Relaxed point defects in AgCaSF (Pccm)

Each is one defect in a periodic cell, named by the atoms that it adds and removes. Nearby atoms may have rearranged, and its site needn't be the most stable one. Unless it was free, the lattice is the bulk crystal's, which may come from another functional.

Ag in place of one S atom (Ag17Ca16F16S15, charge +1), loosely relaxed in r2SCAN+rVV10:
64
Lattice="0 9.1583 -5.5527 0 -9.1583 -5.5527 -10.6968 0 -5.5527" pbc="T T T"
Ca -9.379 -1.275 -14.027
Ag -10.648 -4.557 -13.857
S -9.336 2.592 -13.867
F -10.687 -0.093 -12.483
F -8.044 -0.101 -12.473
F -5.323 0.038 -12.516
Ag -8.022 4.567 -12.492
Ca -9.371 -7.797 -11.114
Ag -10.671 -4.648 -11.095
S -3.932 -2.618 -11.107
Ag -9.206 -2.548 -11.14
Ca -6.511 -1.26 -11.109
Ca -9.374 1.295 -11.113
Ca -3.987 1.355 -11.11
S -6.748 2.597 -11.113
Ag -5.357 4.546 -11.11
S -9.326 6.536 -11.115
Ag -8.037 -4.628 -9.727
F -10.686 -0.096 -9.748
F -8.038 -0.1 -9.75
F -5.315 0.04 -9.706
F -2.681 -0.005 -9.708
F -0.019 0.029 -9.748
Ag -8.014 4.573 -9.724
S -6.788 -2.631 -8.418
S -9.335 2.588 -8.363
Ca -6.699 -7.836 -8.324
S -3.979 -6.513 -8.336
Ag -10.656 -4.554 -8.337
Ag -5.356 -4.555 -8.329
S -1.355 -2.618 -8.279
Ca -4.011 -1.316 -8.331
Ca -6.698 1.322 -8.345
Ca -1.343 1.324 -8.32
S -3.979 2.646 -8.332
Ag -5.351 4.61 -8.338
S -6.794 6.529 -8.252
Ca -4.013 7.848 -8.343
Ca -9.378 -1.276 -8.208
F -5.366 -0.003 -6.955
Ag -2.659 -4.577 -6.939
F -8.018 0.025 -6.929
F -2.7 0.023 -6.948
Ag -8.025 4.508 -6.94
Ag -2.655 4.57 -6.949
S -1.429 -6.568 -5.56
S -4.029 -2.628 -5.558
Ca -6.682 -1.307 -5.559
Ca -1.461 -1.295 -5.56
Ca -4.04 1.351 -5.56
S -6.723 2.627 -5.557
S -1.364 2.607 -5.559
Ag -5.321 4.583 -5.556
Ca -1.361 7.857 -5.562
Ag -0.002 4.575 -5.546
Ag -2.654 -4.572 -4.169
F -8.025 0.026 -4.193
F -5.364 0 -4.163
F -2.708 0.024 -4.171
Ag -2.651 4.574 -4.159
S -1.36 -2.613 -2.829
Ca -1.344 1.327 -2.798
F -2.673 -0.002 -1.41
F -0.021 0.028 -1.377

Ag in place of one S atom (Ag17Ca16F16S15, charge +3), relaxed in r2SCAN+rVV10:
64
Lattice="0 9.1583 -5.5527 0 -9.1583 -5.5527 -10.6968 0 -5.5527" pbc="T T T"
Ca -9.402 -1.176 -13.965
S -9.373 2.523 -13.825
F -10.689 0.007 -12.47
F -8.01 -0.023 -12.458
F -5.231 0.083 -12.532
Ca -9.405 -7.801 -11.108
Ag -8.685 -2.942 -11.131
S -3.845 -2.647 -11.074
Ca -6.449 -1.073 -11.105
Ca -9.358 1.352 -11.1
Ca -3.907 1.418 -11.098
S -6.742 2.641 -11.109
S -9.313 6.56 -11.103
Ag -8.054 4.613 -9.765
F -8.022 -9.123 -9.716
Ag -7.944 -5.114 -9.657
F -10.683 0.001 -9.731
F -8.007 -0.026 -9.748
F -2.631 -0.015 -9.698
F -0.041 0.032 -9.743
F -5.223 0.078 -9.674
Ag -2.888 4.575 -9.74
S -7.139 -2.778 -8.886
Ag -10.623 -4.626 -8.462
Ag -5.438 -4.463 -8.38
Ca -6.657 1.305 -8.363
S -9.356 2.5 -8.386
Ag -5.421 4.699 -8.356
Ca -6.665 -7.845 -8.296
S -4.015 -6.436 -8.331
Ca -3.942 -1.292 -8.329
Ca -1.359 1.393 -8.349
S -4.006 2.724 -8.316
Ag -10.586 4.517 -8.261
Ca -3.951 7.87 -8.317
Ca -9.403 -1.181 -8.24
S -1.182 -2.707 -7.888
S -7.1 6.4 -7.823
Ag -7.911 4.062 -7.057
Ag -2.902 -4.579 -6.982
F -5.362 -0.06 -6.991
F -2.711 0.082 -6.969
Ag -2.595 4.618 -6.991
Ag -8.076 -4.527 -6.947
F -8.011 0.023 -6.939
Ag -5.469 -4.524 -5.59
Ag -0.445 -4.12 -5.59
Ca -4.034 1.353 -5.552
S -6.626 2.499 -5.564
S -1.362 2.655 -5.55
Ag -5.226 4.511 -5.592
Ag -0.014 4.619 -5.575
Ca -1.322 7.895 -5.567
S -1.36 -6.437 -5.547
S -4.119 -2.576 -5.549
Ca -6.709 -1.211 -5.543
Ca -1.441 -1.096 -5.535
Ag -2.608 4.58 -4.178
F -5.357 -0.045 -4.111
F -2.724 0.09 -4.122
S -1.238 -2.677 -3.101
Ca -1.36 1.403 -2.753
F -2.632 0.001 -1.401
F -0.043 0.043 -1.366

Ag in place of one S atom (Ag17Ca16F16S15, charge -1), loosely relaxed in r2SCAN+rVV10:
64
Lattice="0 9.1583 -5.5527 0 -9.1583 -5.5527 -10.6968 0 -5.5527" pbc="T T T"
Ca -9.393 -1.229 -13.877
Ag -10.642 -4.533 -13.824
S -9.336 2.599 -13.781
F -5.352 -0.015 -12.507
F -7.987 0.051 -12.529
Ca -9.294 -7.819 -11.108
Ag -10.397 -5.04 -11.116
Ag -9.41 -2.629 -11.099
S -3.984 -2.638 -11.109
Ca -6.701 -1.297 -11.11
Ca -9.37 1.286 -11.112
Ca -4.05 1.296 -11.11
S -6.699 2.628 -11.118
Ag -10.686 4.58 -11.11
S -9.329 6.561 -11.111
Ag -8.018 -4.673 -9.757
Ag -2.657 -4.561 -9.712
F -5.346 -0.016 -9.716
F -2.691 -0.032 -9.721
F -7.99 0.054 -9.695
F -0.008 0.052 -9.745
Ag -8.016 4.582 -9.711
S -9.332 2.593 -8.453
Ca -6.659 -7.826 -8.36
Ag -10.644 -4.523 -8.4
S -6.783 -2.639 -8.392
Ca -1.378 1.383 -8.371
S -4 -6.528 -8.334
Ag -5.355 -4.562 -8.338
S -1.353 -2.601 -8.29
Ca -4.011 -1.346 -8.344
Ca -9.398 -1.219 -8.341
Ca -6.66 1.33 -8.311
S -3.999 2.63 -8.339
Ag -5.346 4.601 -8.334
S -6.78 6.52 -8.283
Ca -4.012 7.817 -8.325
Ag -8.027 -4.565 -6.953
F -5.348 -0.077 -6.969
F -2.704 0.028 -6.982
F -0.072 0.105 -6.999
Ag -2.621 -4.56 -6.938
F -8.011 0 -6.941
Ag -8.022 4.492 -6.91
Ag -2.665 4.588 -6.948
F -2.683 9.13 -6.947
S -1.549 -6.573 -5.556
Ag -5.333 -4.579 -5.559
S -3.985 -2.615 -5.557
Ca -6.69 -1.333 -5.559
Ca -1.363 -1.206 -5.56
Ca -4.018 1.301 -5.56
S -6.569 2.449 -5.566
S -1.419 2.646 -5.565
Ag -5.393 4.552 -5.56
Ca -1.33 7.853 -5.557
Ag -2.607 -4.553 -4.175
F -8.02 -0.003 -4.173
F -5.346 -0.072 -4.149
F -2.712 0.025 -4.136
F -0.07 0.113 -4.122
S -1.363 -2.596 -2.81
Ca -1.382 1.385 -2.747
F -0.016 0.058 -1.369

Ag in place of one S atom (Ag17Ca16F16S15, charge -3, atomic moments summing to 1.1 μB), loosely relaxed in r2SCAN+rVV10:
64
Lattice="0 9.1583 -5.5527 0 -9.1583 -5.5527 -10.6968 0 -5.5527" pbc="T T T"
F -10.686 -0.038 -15.318
Ca -9.307 -1.318 -13.95
S -9.432 2.474 -13.775
Ag -10.656 4.616 -13.75
Ag -10.507 -4.375 -13.595
F -7.981 0.069 -12.552
F -5.295 0.118 -12.558
F -10.689 -0.076 -12.533
Ca -9.395 -7.855 -11.172
Ag -9.008 -2.899 -11.23
S -4.003 -2.692 -11.163
Ca -6.601 -1.116 -11.171
S -9.328 6.559 -11.157
Ca -9.38 1.29 -11.126
Ca -3.984 1.398 -11.132
S -6.734 2.672 -11.136
Ag -6.164 -3.998 -11.034
Ag -5.358 4.639 -11.038
Ag -10.689 4.569 -10.891
F -10.684 -0.099 -9.777
Ag -8.285 -4.989 -9.681
F -7.98 0.023 -9.746
F -2.718 -0.01 -9.742
F -5.303 0.09 -9.736
Ag -2.653 -4.511 -9.599
Ag -2.756 4.686 -9.593
Ag -8.004 4.806 -9.62
S -1.413 -2.546 -8.503
S -9.449 2.437 -8.465
S -6.555 6.752 -8.536
Ca -6.67 -7.788 -8.411
S -3.948 -6.461 -8.369
Ag -5.42 -4.555 -8.393
Ca -9.31 -1.356 -8.377
Ca -1.338 1.288 -8.385
S -3.962 2.7 -8.359
Ca -3.975 7.847 -8.377
Ca -3.994 -1.32 -8.349
Ca -6.685 1.362 -8.333
S -6.597 -2.473 -8.178
Ag -5.45 4.618 -8.142
F -10.692 -0.085 -6.989
F -8.022 -0.004 -6.991
F -2.639 0.006 -6.968
F -5.255 0.072 -6.993
Ag -8.126 4.044 -6.969
Ag -7.968 -4.456 -6.945
Ag -2.668 -4.624 -6.838
Ag -2.656 4.584 -6.817
S -1.406 -6.764 -5.579
S -3.916 -2.59 -5.595
Ca -1.302 -1.402 -5.61
Ca -6.604 -1.199 -5.588
Ca -3.956 1.387 -5.585
S -6.609 2.432 -5.565
S -1.366 2.601 -5.575
Ca -1.372 7.842 -5.585
Ag -0.257 -4.581 -5.377
F -8.033 0.025 -4.206
F -2.635 -0.007 -4.21
F -5.247 0.086 -4.195
Ca -1.323 1.281 -2.794
S -1.386 -2.578 -2.705
F -2.702 -0.003 -1.429

Ag in place of one S atom (Ag17Ca16F16S15, charge +2, atomic moments summing to 0.7 μB), loosely relaxed in r2SCAN+rVV10:
64
Lattice="0 9.1583 -5.5527 0 -9.1583 -5.5527 -10.6968 0 -5.5527" pbc="T T T"
Ca -9.383 -1.261 -13.935
S -9.414 2.57 -13.776
Ag -8.062 -4.586 -12.499
F -5.286 0.051 -12.511
F -10.681 -0.07 -12.428
F -8.033 -0.057 -12.447
Ca -9.408 -7.78 -11.065
S -3.922 -2.607 -11.081
Ca -6.521 -1.19 -11.129
Ca -9.383 1.318 -11.058
Ca -3.967 1.392 -11.097
S -6.758 2.629 -11.133
S -9.33 6.559 -11.091
Ag -8.863 -2.927 -10.411
Ag -8.002 4.554 -9.761
F -8.037 -9.107 -9.694
Ag -7.895 -5.294 -9.665
F -8.043 -0.037 -9.711
F -2.677 0.008 -9.696
F -0.024 0.021 -9.697
F -5.305 0.056 -9.708
S -6.973 -2.649 -8.615
Ag -10.614 -4.526 -8.538
Ag -10.645 4.609 -8.477
Ag -5.407 -4.497 -8.427
Ca -6.68 1.339 -8.364
Ag -5.356 4.633 -8.423
Ca -6.672 -7.875 -8.274
S -4.016 -6.466 -8.345
Ca -4.001 -1.29 -8.332
Ca -1.365 1.337 -8.307
S -9.342 2.621 -8.315
S -3.969 2.675 -8.336
Ca -3.992 7.854 -8.331
S -1.316 -2.636 -8.201
S -6.836 6.52 -8.178
Ca -9.42 -1.131 -8.119
Ag -2.754 -4.553 -7.054
Ag -2.639 4.616 -7.062
Ag -8.028 -4.484 -6.979
F -5.377 -0.031 -6.968
F -2.693 0.021 -6.939
F -8.019 0.078 -6.879
Ag -0.079 -4.465 -5.774
S -6.636 2.58 -5.704
Ag -5.293 4.587 -5.656
Ag -0.007 4.603 -5.707
Ag -5.386 -4.574 -5.643
S -4.07 -2.597 -5.575
Ca -4.019 1.339 -5.563
S -1.4 -6.496 -5.539
Ca -6.703 -1.251 -5.514
Ca -1.429 -1.267 -5.532
S -1.366 2.641 -5.545
Ca -1.364 7.875 -5.523
Ag -2.688 -4.553 -4.281
Ag -2.648 4.588 -4.266
F -2.706 0.038 -4.156
F -5.356 0.002 -4.138
F -0.008 -0.044 -4.138
S -1.318 -2.612 -2.855
Ca -1.38 1.38 -2.771
F -2.671 0.008 -1.398
F -0.068 0.1 -1.306

Ag in place of one S atom (Ag17Ca16F16S15, charge -2, atomic moments summing to 0.5 μB), loosely relaxed in r2SCAN+rVV10:
64
Lattice="0 9.1583 -5.5527 0 -9.1583 -5.5527 -10.6968 0 -5.5527" pbc="T T T"
F -10.66 0.007 -15.301
Ca -9.321 -1.28 -13.938
S -9.37 2.566 -13.78
Ag -10.695 4.617 -13.818
Ag -10.681 -4.511 -13.712
F -7.976 0.071 -12.555
F -10.686 -0.006 -12.53
F -5.299 0.067 -12.55
Ag -9.1 -2.796 -11.159
Ca -9.356 -7.816 -11.146
Ag -6.058 -4.085 -11.064
S -3.977 -2.682 -11.136
Ca -6.618 -1.147 -11.147
Ca -9.357 1.312 -11.129
Ca -3.975 1.365 -11.126
S -6.707 2.645 -11.129
Ag -5.362 4.62 -11.056
S -9.322 6.562 -11.134
Ag -8.256 -4.942 -9.73
F -10.686 -0.004 -9.74
F -2.698 -0.023 -9.724
F -7.982 0.056 -9.719
F -5.298 0.052 -9.722
Ag -8.004 4.694 -9.656
Ag -2.66 -4.48 -9.616
Ag -2.732 4.695 -9.616
S -9.371 2.579 -8.461
S -6.657 6.638 -8.494
Ca -6.639 -7.803 -8.41
S -3.948 -6.473 -8.367
Ag -5.411 -4.571 -8.389
S -1.331 -2.535 -8.449
Ca -1.337 1.311 -8.376
S -3.944 2.689 -8.369
Ca -3.986 7.822 -8.359
Ca -3.987 -1.35 -8.35
Ca -9.337 -1.298 -8.349
Ca -6.644 1.35 -8.312
S -6.697 -2.549 -8.248
Ag -5.419 4.588 -8.179
Ag -7.988 -4.496 -6.951
F -10.67 -0.017 -6.984
F -8.019 0.015 -6.982
F -5.272 -0.005 -6.996
F -2.643 -0.001 -6.973
Ag -8.192 4.177 -6.91
Ag -2.703 -4.664 -6.842
Ag -2.678 4.579 -6.834
S -1.378 -6.761 -5.58
S -3.944 -2.603 -5.595
Ca -1.307 -1.357 -5.587
Ca -6.639 -1.251 -5.586
Ca -3.96 1.34 -5.581
S -6.556 2.422 -5.58
S -1.368 2.616 -5.574
Ca -1.339 7.874 -5.576
Ag -0.26 -4.578 -5.439
Ag -0.005 4.591 -5.438
F -8.019 0.026 -4.196
F -5.267 0.007 -4.18
F -2.646 -0.011 -4.186
Ca -1.337 1.313 -2.785
S -1.366 -2.56 -2.682
F -2.693 -0.008 -1.429

Ag in place of one S atom (Ag17Ca16F16S15, charge -4, atomic moments summing to 0.5 μB), loosely relaxed in r2SCAN+rVV10:
64
Lattice="0 9.1583 -5.5527 0 -9.1583 -5.5527 -10.6968 0 -5.5527" pbc="T T T"
Ca -9.286 -1.245 -13.997
S -9.442 2.459 -13.756
Ag -10.657 4.606 -13.51
Ag -10.433 -3.989 -13.327
F -7.967 0.08 -12.597
F -5.263 0.143 -12.619
Ag -7.967 4.64 -12.335
Ca -6.554 -1.139 -11.277
S -9.358 6.57 -11.253
Ag -8.926 -2.924 -11.236
S -4.04 -2.714 -11.248
Ca -3.987 1.413 -11.171
S -6.707 2.638 -11.165
Ca -9.365 1.264 -11.126
Ag -6.218 -4.026 -10.969
Ag -5.388 4.646 -10.946
Ag -10.66 4.512 -10.531
F -10.691 -0.191 -9.87
F -7.933 -0.073 -9.83
F -2.731 0.015 -9.794
F -0.003 -0.028 -9.812
F -5.301 0.069 -9.793
Ag -8.32 -4.928 -9.577
Ag -2.747 -4.511 -9.529
Ag -2.784 4.67 -9.521
Ag -8.14 5.082 -9.449
S -1.555 -2.517 -8.601
S -9.427 2.199 -8.46
S -6.484 6.834 -8.55
Ca -6.655 -7.762 -8.45
S -3.944 -6.481 -8.413
Ca -9.28 -1.35 -8.423
Ca -4.035 -1.294 -8.383
Ca -6.71 1.345 -8.389
Ca -1.345 1.294 -8.426
S -3.981 2.698 -8.391
Ag -5.432 -4.585 -8.312
S -6.56 -2.495 -8.101
Ag -5.516 4.613 -8.082
F -7.979 -0.053 -6.998
F -0.007 -0.09 -7.036
F -2.648 0.027 -7.004
F -5.253 0.096 -7.022
Ag -8.179 3.96 -7.015
Ag -2.566 -4.613 -6.765
Ag -2.635 4.562 -6.738
Ca -1.313 -1.432 -5.696
Ca -9.398 1.28 -5.71
S -1.405 -6.746 -5.621
S -3.894 -2.612 -5.605
Ca -6.579 -1.203 -5.602
Ca -3.958 1.414 -5.624
S -6.616 2.467 -5.611
S -1.364 2.604 -5.6
Ca -1.397 7.812 -5.627
Ag -0.202 -4.605 -5.191
F -2.619 -0.013 -4.268
F -8.021 0.064 -4.253
F -5.23 0.12 -4.247
Ca -3.936 -1.302 -2.879
S -1.39 -2.61 -2.759
Ca -1.299 1.255 -2.843
F -0.028 -0.152 -1.455
F -2.691 -0.002 -1.464

Ag in place of one Ca atom (Ag17Ca15F16S16, charge -1), relaxed in r2SCAN+rVV10:
64
Lattice="0 9.1583 -5.5527 0 -9.1583 -5.5527 -10.6968 0 -5.5527" pbc="T T T"
F -7.974 -0.05 -15.202
Ca -9.352 -1.287 -13.913
S -9.315 2.627 -13.824
F -10.689 -0.009 -12.477
F -8.013 -0.009 -12.474
F -5.36 -0.018 -12.501
F -2.692 -0.003 -12.497
Ag -9.367 -7.229 -11.111
S -9.318 -2.639 -11.107
S -3.959 -2.619 -11.106
Ca -6.688 -1.334 -11.107
Ca -9.352 1.317 -11.11
Ca -4.03 1.307 -11.11
S -6.699 2.61 -11.11
S -9.317 6.523 -11.105
Ag -8.023 -4.605 -9.733
F -0.035 -0.053 -9.653
F -10.687 -0.004 -9.739
F -8.022 -0.007 -9.74
F -5.357 -0.014 -9.715
F -2.698 -0.002 -9.721
Ag -8.024 4.576 -9.729
Ca -6.707 -7.859 -8.356
Ca -1.299 1.3 -8.359
S -9.315 2.629 -8.393
S -3.966 -6.557 -8.329
Ag -10.693 -4.576 -8.337
Ag -5.35 -4.606 -8.341
S -6.708 -2.639 -8.344
S -1.39 -2.637 -8.314
Ca -9.352 -1.283 -8.303
Ca -4.008 -1.325 -8.333
Ca -6.705 1.3 -8.305
S -3.966 2.599 -8.335
Ag -5.348 4.55 -8.338
S -6.706 6.517 -8.32
Ca -4.008 7.833 -8.335
Ag -8.032 -4.574 -6.954
F -7.968 -0.049 -7.009
F -2.647 -0.01 -6.95
Ag -2.678 4.576 -6.951
Ag -2.684 -4.586 -6.946
F -5.318 -0.002 -6.943
Ag -8.035 4.562 -6.949
S -1.388 -6.558 -5.555
Ag -5.362 -4.558 -5.563
Ag -0.014 -4.593 -5.564
S -3.982 -2.608 -5.554
Ca -1.324 -1.33 -5.554
Ca -6.727 -1.249 -5.554
Ca -3.987 1.311 -5.557
S -6.7 2.605 -5.559
S -1.382 2.611 -5.56
Ag -5.343 4.582 -5.563
Ag -0.009 4.572 -5.565
Ca -1.282 7.906 -5.555
Ag -2.677 -4.593 -4.177
F -5.311 0.003 -4.165
F -2.657 -0.01 -4.163
Ag -2.67 4.567 -4.174
S -1.388 -2.637 -2.797
Ca -1.302 1.3 -2.752
Ag 0.001 4.581 -2.793
F -0.043 -0.055 -1.459

Ca in place of one F atom (Ag16Ca17F15S16, charge +1), loosely relaxed in r2SCAN+rVV10:
64
Lattice="0 9.1583 -5.5527 0 -9.1583 -5.5527 -10.6968 0 -5.5527" pbc="T T T"
F -7.929 0.002 -15.134
S -9.41 2.395 -13.997
Ag -10.61 -4.618 -13.801
Ca -8.932 -1.511 -13.56
F -10.57 -0.119 -12.547
F -5.345 -0.103 -12.524
Ag -8.031 -4.65 -12.437
F -7.925 0.037 -12.359
Ca -4.041 1.259 -11.166
S -4.033 -2.673 -11.129
Ca -9.274 1.498 -11.114
S -6.563 2.506 -11.104
S -9.279 -2.746 -11.032
Ca -6.635 -1.335 -11.04
Ag -10.356 4.915 -10.974
Ag -10.679 -4.749 -10.943
S -9.995 7.492 -10.515
F -2.716 -0.292 -10.028
F -10.672 0.049 -9.866
Ag -2.649 -4.446 -9.724
F -5.302 -0.06 -9.678
F -8.011 0.014 -9.723
Ag -7.969 4.394 -9.705
Ag -7.966 -4.787 -9.611
Ca -0.966 -0.536 -8.835
S -4.011 -6.583 -8.407
Ag -5.34 -4.599 -8.355
S -6.721 -2.636 -8.37
Ca -9.352 -1.273 -8.429
S -6.633 6.449 -8.366
Ca -6.654 -7.806 -8.281
Ca -4.123 -1.423 -8.281
Ca -6.665 1.285 -8.34
S -9.303 2.554 -8.283
S -4.013 2.558 -8.324
Ag -5.353 4.484 -8.347
Ag -10.345 -4.471 -8.123
Ca -1.41 2.209 -8.018
S -1.558 -2.914 -7.912
F -2.478 0.116 -7.23
F -8.003 -0.083 -6.978
Ag -2.757 4.692 -6.962
Ag -2.701 -5.007 -6.918
F -5.322 -0.033 -6.929
Ag -7.96 -4.175 -6.777
Ca -1.614 7.722 -6.217
Ag -5.352 -4.596 -5.591
Ca -9.329 1.184 -5.62
Ca -4.028 1.345 -5.598
S -6.74 2.548 -5.572
Ag -5.402 4.523 -5.57
S -4.053 -2.586 -5.549
Ca -1.3 -1.374 -5.524
Ca -6.739 -1.328 -5.508
S -1.374 2.88 -5.463
S -1.361 -6.759 -5.358
F -2.661 0.002 -4.343
Ag -2.788 -4.557 -4.23
F -5.354 0.05 -4.21
S -1.37 -2.78 -2.989
Ca -4.104 -1.316 -2.952
Ca -1.345 1.395 -2.973
F -0.105 0.031 -1.651
F -2.779 0.093 -1.689

Ca in place of one F atom (Ag16Ca17F15S16, charge +3), loosely relaxed in r2SCAN+rVV10:
64
Lattice="0 9.1583 -5.5527 0 -9.1583 -5.5527 -10.6968 0 -5.5527" pbc="T T T"
F -10.393 -0.11 -15.191
S -9.228 2.508 -14.034
Ca -9.659 -1.796 -13.484
F -8.055 -0.041 -12.974
Ag -8.012 -4.535 -12.468
F -5.35 0.045 -12.513
Ag -7.99 4.552 -12.473
Ca -9.583 -7.325 -11.491
Ca -6.662 -1.3 -11.153
S -3.997 -2.63 -11.145
Ca -9.403 1.28 -11.143
Ca -3.95 1.284 -11.075
S -6.77 2.59 -11.065
Ag -5.266 4.441 -11.092
Ag -10.658 4.619 -11.136
S -9.211 6.58 -11.075
S -9.301 -2.628 -10.956
Ag -8.004 -4.598 -9.688
F -8.036 -0.008 -9.73
F -5.321 0.001 -9.747
F -2.548 -0.007 -9.731
Ag -8.032 4.564 -9.692
Ag -2.672 4.551 -9.678
Ca -8.154 9.058 -9.744
S -6.741 -2.608 -8.451
S -9.301 2.604 -8.495
S -3.942 -6.497 -8.382
Ag -10.637 -4.658 -8.362
Ca -3.95 -1.299 -8.418
S -6.84 6.577 -8.4
Ag -5.277 -4.479 -8.326
S -1.453 -2.716 -8.342
Ca -9.389 -1.285 -8.285
Ca -6.654 1.305 -8.337
Ca -1.281 1.289 -8.305
S -4.003 2.632 -8.335
Ag -5.391 4.61 -8.328
Ca -4.054 7.786 -8.276
Ca -6.447 -7.464 -8.079
Ag -2.705 -4.605 -6.955
F -5.346 -0.067 -6.99
Ag -2.672 4.58 -6.957
F -2.667 9.128 -6.952
F -0.031 -0.098 -6.887
F -2.681 -0.004 -6.947
F -10.691 0.097 -6.933
F -8.034 0.024 -6.49
Ca -6.406 -1.735 -5.894
S -1.424 -6.492 -5.556
Ag -0.138 -4.437 -5.578
Ca -4.072 1.338 -5.627
S -6.808 2.603 -5.569
S -1.344 2.635 -5.61
Ag -5.367 4.554 -5.553
Ca -1.268 7.838 -5.582
S -3.93 -2.7 -5.506
Ca -1.441 -1.296 -5.464
F -5.887 0.003 -4.212
F -2.878 -0.005 -4.166
Ag -2.682 4.556 -4.232
F -0.056 -0.009 -4.149
Ca -1.424 1.284 -2.838
Ag -0.108 4.436 -2.808
S -1.325 -2.664 -2.734

Ca in place of one F atom (Ag16Ca17F15S16, charge -1), relaxed in r2SCAN+rVV10:
64
Lattice="0 9.1583 -5.5527 0 -9.1583 -5.5527 -10.6968 0 -5.5527" pbc="T T T"
F -8.259 0.146 -15.171
S -9.44 2.509 -13.85
Ca -6.75 1.325 -13.793
Ag -10.598 4.642 -13.785
Ca -9.126 -1.877 -13.478
F -10.676 -0.007 -12.608
F -8.045 -0.12 -12.458
F -5.337 -0.046 -12.51
S -3.983 -2.623 -11.116
Ca -6.603 -1.31 -11.069
Ca -3.878 1.327 -11.084
Ca -9.299 1.445 -11.14
S -6.477 2.414 -11.105
S -9.296 -2.855 -10.976
Ag -10.382 4.797 -11.013
S -9.681 7.271 -10.873
F -8.004 0.008 -9.782
Ag -7.949 4.339 -9.832
F -2.46 -0.168 -9.655
F -5.184 -0.061 -9.702
Ag -8.078 -4.8 -9.648
Ag -2.621 -4.371 -9.645
Ca -0.036 -0.025 -9.28
Ca -9.347 -1.332 -8.465
Ca -4.101 7.873 -8.455
S -4.031 -6.57 -8.432
Ag -5.347 -4.574 -8.42
S -6.676 -2.589 -8.43
Ca -6.592 1.291 -8.446
S -9.3 2.609 -8.38
Ag -5.357 4.575 -8.434
S -1.234 -2.495 -8.322
S -4.033 2.641 -8.278
S -6.651 6.525 -8.281
Ag -0.09 -4.64 -8.232
Ca -3.94 -1.326 -8.242
Ca -1.55 1.908 -7.924
F -7.923 -0.042 -7.115
F -5.347 0.044 -6.96
Ag -8.02 4.483 -6.968
Ag -2.686 4.679 -6.972
Ag -2.694 -5.021 -6.891
Ag -7.989 -4.145 -6.881
F -2.617 0.13 -6.925
Ca -1.54 7.772 -5.96
Ca -9.169 1.36 -5.929
Ag -5.35 -4.581 -5.659
S -4.211 -2.419 -5.561
Ca -1.382 -1.442 -5.604
S -6.718 2.607 -5.565
Ag -5.354 4.574 -5.639
Ag -0.316 -4.772 -5.471
Ca -6.814 -1.324 -5.529
Ca -4.084 1.314 -5.523
S -1.393 2.861 -5.426
S -1.012 -7.242 -5.258
F 0.001 0.004 -4.38
Ag -2.763 -4.34 -4.289
F -2.696 -0.007 -4.24
F -5.507 0.062 -4.155
S -1.389 -2.618 -2.851
Ca -1.353 1.356 -2.927
F -0.01 0.015 -1.752
F -2.755 0.053 -1.569

Ca in place of one F atom (Ag16Ca17F15S16, charge +2, atomic moments summing to 0.6 μB), loosely relaxed in r2SCAN+rVV10:
64
Lattice="0 9.1583 -5.5527 0 -9.1583 -5.5527 -10.6968 0 -5.5527" pbc="T T T"
F -8.039 0.031 -15.143
S -9.355 2.516 -13.92
Ag -10.618 -4.629 -13.778
Ca -8.927 -1.533 -13.561
F -10.565 -0.073 -12.622
F -5.354 -0.088 -12.514
Ag -8.041 -4.651 -12.421
F -7.921 0.024 -12.366
Ag -7.944 4.556 -12.37
Ca -4.031 1.26 -11.167
S -4.036 -2.673 -11.122
Ca -9.28 1.432 -11.104
S -6.618 2.572 -11.106
S -9.285 -2.723 -11.041
Ca -6.633 -1.338 -11.022
Ag -10.464 4.884 -10.97
S -9.886 7.274 -10.61
F -2.691 -0.306 -10.05
F -10.683 0.04 -9.859
Ag -2.701 -4.473 -9.71
F -7.998 0.017 -9.716
F -5.302 -0.04 -9.681
Ag -7.958 -4.683 -9.645
Ag -7.97 4.491 -9.648
Ca -0.922 -0.601 -8.911
S -4.01 -6.573 -8.389
Ca -9.354 -1.245 -8.413
S -6.635 6.449 -8.406
Ca -6.668 -7.813 -8.293
Ag -5.353 -4.588 -8.335
Ca -4.126 -1.419 -8.278
Ca -6.656 1.305 -8.332
S -9.295 2.57 -8.327
S -3.987 2.569 -8.322
Ag -5.33 4.497 -8.322
Ag -10.393 -4.432 -8.166
S -6.798 -2.66 -8.241
Ca -1.38 2.152 -8
S -1.549 -2.917 -7.931
F -2.443 0.088 -7.289
F -8.005 -0.037 -6.972
Ag -2.753 4.678 -6.951
Ag -2.687 -5 -6.904
F -5.318 -0.02 -6.931
Ca -1.598 7.699 -6.23
Ag -5.321 -4.571 -5.562
Ca -1.322 -1.35 -5.551
Ca -9.303 1.27 -5.649
Ca -4.048 1.362 -5.594
S -6.746 2.568 -5.563
Ag -5.403 4.533 -5.556
S -4.027 -2.569 -5.547
Ca -6.754 -1.315 -5.52
S -1.319 2.886 -5.455
Ag -0.009 -4.726 -5.403
S -1.328 -6.775 -5.332
F -2.672 0.033 -4.354
Ag -2.767 -4.557 -4.212
F -5.392 0.059 -4.212
S -1.369 -2.746 -3.004
Ca -4.109 -1.296 -2.957
Ca -1.347 1.389 -2.952
F -2.771 0.081 -1.681
F -0.091 0.048 -1.592
